Relaxed surfaces of SnZrTe (P4/nmm)

Miller indices refer to the conventional cell with roughly a = 4.1 Å, c = 8.8 Å. A slab's termination, or an adsorbate's site, needn't be the most stable one. Unless it was free, the lattice is the bulk crystal's, which may come from another functional.

A (111) slab (10 Sn, 10 Te and 10 Zr atoms), relaxed in r2SCAN:
30
Lattice="5.7911 0 0 2.8956 9.2501 0 0 0 27.3007" pbc="T T F"
Te 2.896 2.595 7.739
Zr 5.791 1.664 7.977
Sn 4.347 8.276 7.957
Sn 7.236 8.276 7.957
Te 5.791 4.675 8.451
Zr 2.896 5.548 8.933
Zr 2.896 0.831 10.29
Te 5.791 1.783 10.749
Sn 4.345 7.441 10.814
Sn 7.238 7.441 10.814
Te 2.896 3.784 11.255
Zr 5.791 4.757 11.539
Zr 2.896 9.16 13.035
Te 2.896 0.9 13.301
Sn 4.347 6.531 13.65
Sn 7.236 6.531 13.65
Te 5.791 2.912 14
Zr 2.896 3.902 14.266
Zr 5.791 8.305 15.762
Te 5.791 0.028 16.046
Sn 4.345 5.621 16.487
Sn 7.238 5.621 16.487
Te 2.896 2.029 16.552
Zr 5.791 2.981 17.011
Zr 2.896 7.514 18.368
Te 5.791 8.387 18.849
Zr 2.896 2.148 19.324
Sn 4.347 4.786 19.344
Sn 7.236 4.786 19.344
Te 5.791 1.217 19.561

A (001) slab (4 Sn, 4 Te and 4 Zr atoms), relaxed in r2SCAN:
12
Lattice="4.095 0 0 0 4.095 0 0 0 30.4655" pbc="T T F"
Te 3.071 3.071 7.401
Zr 1.024 1.024 8.555
Sn 3.071 1.024 10.84
Sn 1.024 3.071 10.84
Zr 3.071 3.071 13.16
Te 1.024 1.024 14.182
Te 3.071 3.071 16.284
Zr 1.024 1.024 17.306
Sn 3.071 1.024 19.626
Sn 1.024 3.071 19.626
Zr 3.071 3.071 21.91
Te 1.024 1.024 23.064

A (101) slab (8 Sn, 8 Te and 8 Zr atoms), relaxed in r2SCAN:
24
Lattice="4.095 0 0 0 9.6928 0 0 0 28.8798" pbc="T T F"
Te 3.071 1.666 7.537
Sn 3.071 7.33 7.614
Zr 1.024 9.641 8.947
Zr 3.071 4.352 9.03
Sn 1.024 6.638 9.565
Te 1.024 2.694 10.353
Te 3.071 9.656 11.196
Sn 3.071 5.814 11.616
Zr 3.071 2.808 12.586
Zr 1.024 7.901 12.593
Sn 1.024 4.945 13.485
Te 1.024 1.028 13.983
Te 3.071 7.977 14.897
Sn 3.071 4.06 15.395
Zr 3.071 1.104 16.286
Zr 1.024 6.197 16.294
Sn 1.024 3.191 17.264
Te 1.024 9.042 17.684
Te 3.071 6.311 18.527
Sn 3.071 2.367 19.315
Zr 1.024 4.653 19.85
Zr 3.071 9.057 19.933
Sn 1.024 1.676 21.266
Te 1.024 7.339 21.343

A (212) slab (14 Sn, 14 Te and 14 Zr atoms), relaxed in r2SCAN:
42
Lattice="9.1566 0 0 1.8313 9.5182 0 0 0 26.797" pbc="T T F"
Te 9.685 8.14 7.531
Sn 8.634 2.517 7.728
Zr 3.029 9.385 8.41
Sn 2.267 2.656 8.535
Zr 9.793 5.341 8.896
Te 5.928 8.814 9.071
Te 3.311 6.454 9.169
Sn 5.053 3.036 9.321
Zr 6.874 0.569 9.672
Sn 7.755 3.451 10.331
Zr 5.884 5.953 10.523
Te 8.67 7.191 10.854
Te 2.231 9.484 11.056
Sn 1.384 3.66 11.22
Zr 3.216 1.198 11.331
Sn 4.133 4.023 12.073
Zr 2.289 6.566 12.082
Te 5.96 0.634 12.527
Te 5.019 7.863 12.585
Sn 6.849 4.409 12.996
Zr 8.678 1.944 13.058
Zr 7.804 7.217 13.739
Sn 9.633 4.752 13.801
Te 2.306 1.298 14.212
Te 10.522 8.527 14.27
Zr 5.036 2.595 14.715
Sn 3.192 5.138 14.724
Zr 4.109 7.963 15.466
Sn 5.941 5.501 15.577
Te 6.925 9.195 15.741
Te 7.812 1.97 15.943
Zr 1.442 3.208 16.274
Sn 8.726 5.71 16.466
Zr 9.608 8.592 17.125
Sn 2.272 6.125 17.476
Te 4.014 2.707 17.628
Te 1.397 0.347 17.726
Zr 6.689 3.82 17.901
Sn 5.058 6.505 18.262
Zr 6.128 9.295 18.387
Sn 7.848 6.644 19.069
Te 6.797 1.021 19.266

A (211) slab (12 Sn, 12 Te and 12 Zr atoms), relaxed in r2SCAN:
36
Lattice="9.1566 0 0 -3.6626 8.9741 0 0 0 25.2899" pbc="T T F"
Te 4.206 6.613 7.475
Sn 5.793 1.174 7.67
Sn -0.506 1.281 8.401
Zr 4.335 3.752 8.502
Zr -2.473 7.685 8.579
Te 7.015 4.661 8.833
Sn 2.307 1.498 9.104
Te 0.413 6.98 9.173
Zr 3.16 8.123 9.936
Zr 0.415 3.934 10.101
Sn 4.994 1.587 10.436
Te 3.152 5.107 10.707
Sn 7.785 1.753 11.241
Te 5.921 7.309 11.207
Zr 5.975 4.243 11.701
Zr -0.452 8.465 11.74
Sn 1.416 1.926 12.074
Te -0.454 5.418 12.469
Te 2.285 7.667 12.821
Sn 4.078 2.185 13.216
Zr 2.283 4.62 13.55
Zr 5.013 8.842 13.589
Sn 6.865 2.358 14.049
Te 5.067 5.776 14.083
Te -1.321 7.978 14.583
Sn 0.5 2.524 14.854
Zr 5.079 0.177 15.189
Zr -1.329 4.962 15.354
Te 1.418 6.105 16.117
Sn 3.187 2.613 16.185
Te 3.973 8.424 16.457
Zr 4.304 5.4 16.711
Zr 1.159 0.359 16.788
Sn 6 2.83 16.889
Sn -0.299 2.937 17.62
Te -2.375 6.472 17.814

A (313) slab (18 Sn, 18 Te and 18 Zr atoms), relaxed in r2SCAN:
54
Lattice="9.6928 0 0 -1.73 12.8333 0 0 0 26.5102" pbc="T T F"
Te -0.092 11.162 7.555
Sn 5.639 11.152 7.721
Zr 9.622 0.41 8.71
Te -0.088 7.212 8.684
Sn 6.675 0.882 8.894
Sn 5.553 7.168 8.871
Zr 2.638 11.59 8.983
Zr 7.895 9.557 9.489
Te 2.753 1.118 9.589
Te -0.057 3.252 9.743
Sn 5.773 3.432 10.013
Sn 4.889 9.72 10.121
Zr 2.601 7.631 10.156
Zr 7.853 5.663 10.617
Te 0.979 9.997 10.788
Te 7.946 12.096 11.224
Zr 2.728 3.547 11.273
Sn 4.835 5.847 11.384
Sn 4.132 12.323 11.429
Zr 7.935 1.726 11.815
Te 0.981 5.972 11.933
Te 7.921 8.261 12.186
Zr 1.107 12.596 12.35
Sn 5.002 2.023 12.558
Sn 4.061 8.366 12.676
Zr 6.16 10.598 13.027
Te 1.04 2.074 13.172
Te 7.966 4.367 13.339
Zr 1.115 8.676 13.484
Sn 3.214 10.908 13.834
Sn 4.003 4.417 13.952
Zr 6.168 6.678 14.16
Te -0.646 11.013 14.324
Te 8.024 0.469 14.577
Zr 1.071 4.714 14.695
Sn 4.171 0.594 15.127
Sn 3.143 6.951 15.081
Zr 6.277 2.894 15.238
Te -0.67 7.178 15.286
Te 6.296 9.277 15.722
Zr 1.152 0.778 15.894
Sn 2.386 9.554 16.389
Zr 4.675 11.643 16.355
Sn 3.232 3.008 16.497
Te 9.062 3.189 16.767
Te 6.253 5.322 16.922
Zr -0.62 9.717 17.022
Zr 4.638 7.684 17.527
Sn 2.331 5.558 17.616
Sn 1.723 12.106 17.64
Zr -0.617 6.03 17.8
Te 7.363 12.061 17.827
Sn 1.636 8.122 18.789
Te 7.368 8.112 18.955

A (312) slab (18 Sn, 18 Te and 18 Zr atoms), relaxed in r2SCAN:
54
Lattice="10.5223 0 0 4.1477 11.2717 0 0 0 26.774" pbc="T T F"
Te 7.877 0.634 7.532
Sn 0.926 2.104 8.211
Sn 8.218 7.767 8.28
Te 6.18 4.158 8.71
Zr 9.615 10.478 8.743
Zr 14.225 10.525 8.863
Sn 6.63 11.153 9.244
Sn 9.767 5.522 9.402
Te 11.807 8.759 9.394
Zr 8.584 2.646 9.72
Zr 3.716 2.713 9.839
Te 4.568 7.829 9.873
Te 6.07 1.169 10.713
Sn 11.389 3.515 10.752
Zr 6.974 6.17 10.839
Sn 8.099 9.058 10.861
Zr 12.515 6.424 11.048
Te 9.343 0.148 11.378
Te 4.388 4.747 11.838
Sn 2.374 1.332 12.105
Sn 9.705 6.96 12.067
Zr 10.891 9.858 12.138
Zr 5.396 9.733 12.161
Te 7.75 3.65 12.432
Te 13.319 8.313 13.159
Zr 5.121 2.102 13.365
Zr 10.182 2.09 13.409
Sn 11.328 4.917 13.383
Sn 8.123 10.547 13.391
Te 6.132 7.15 13.615
Te 7.553 0.542 14.343
Zr 8.56 5.605 14.636
Zr 3.533 5.73 14.613
Sn 2.407 2.86 14.669
Sn 9.746 8.503 14.707
Te 4.541 10.716 14.936
Te 5.96 4.043 15.396
Zr 6.936 9.039 15.726
Sn 11.352 6.405 15.913
Zr 12.477 9.294 15.935
Sn 3.914 0.676 16.022
Te 9.234 3.023 16.061
Zr 1.065 1.478 16.935
Te 4.361 7.634 16.901
Zr 6.719 1.546 17.054
Te 7.644 6.705 17.38
Sn 9.684 9.941 17.372
Sn 2.298 4.311 17.53
Zr 5.226 4.938 17.911
Zr 9.836 4.986 18.031
Te 9.123 0.034 18.064
Sn 11.233 7.696 18.494
Sn 3.854 2.087 18.563
Te 7.426 3.557 19.242
